Relaxed surfaces of Ta4N5 (I4/m)

Miller indices refer to the conventional cell with roughly a = 6.9 Å, c = 4.3 Å. A slab's termination, or an adsorbate's site, needn't be the most stable one. Unless it was free, the lattice is the bulk crystal's, which may come from another functional.

A (001) slab with Cl added as an adsorbate (ClN20Ta16), relaxed in RPBE with the first 18 atoms held:
37
Lattice="6.9229 0 0 0 6.9229 0 0 0 21.3649" pbc="T T F"
N 0 0 5.986
N 4.14 1.284 6.103
N 1.284 2.783 6.103
N 5.639 4.14 6.103
N 2.783 5.639 6.103
Ta 2.071 0.833 6.317
Ta 6.09 2.071 6.317
Ta 0.833 4.851 6.317
Ta 4.851 6.09 6.317
Ta 4.155 1.516 8.303
Ta 1.516 2.768 8.303
Ta 5.407 4.155 8.303
Ta 2.768 5.407 8.303
N 2.132 0.636 8.355
N 6.286 2.132 8.355
N 3.461 3.461 8.373
N 0.636 4.791 8.355
N 4.791 6.286 8.355
N 6.89 0.001 10.491
N 4.084 1.311 10.528
Ta 6.206 1.979 10.532
N 1.304 2.817 10.505
N 5.564 4.11 10.545
N 2.808 5.581 10.502
Ta 4.968 6.172 10.478
Ta 1.908 0.677 10.581
Ta 0.674 4.971 10.563
Ta 4.191 1.506 12.527
Ta 1.37 2.607 12.544
Ta 2.642 5.498 12.534
N 4.708 6.2 12.596
N 6.199 2.169 12.688
N 2.183 0.65 12.767
N 3.37 3.409 12.797
Ta 5.649 4.302 12.768
N 0.701 4.759 12.771
Cl 5.501 4.276 15.167
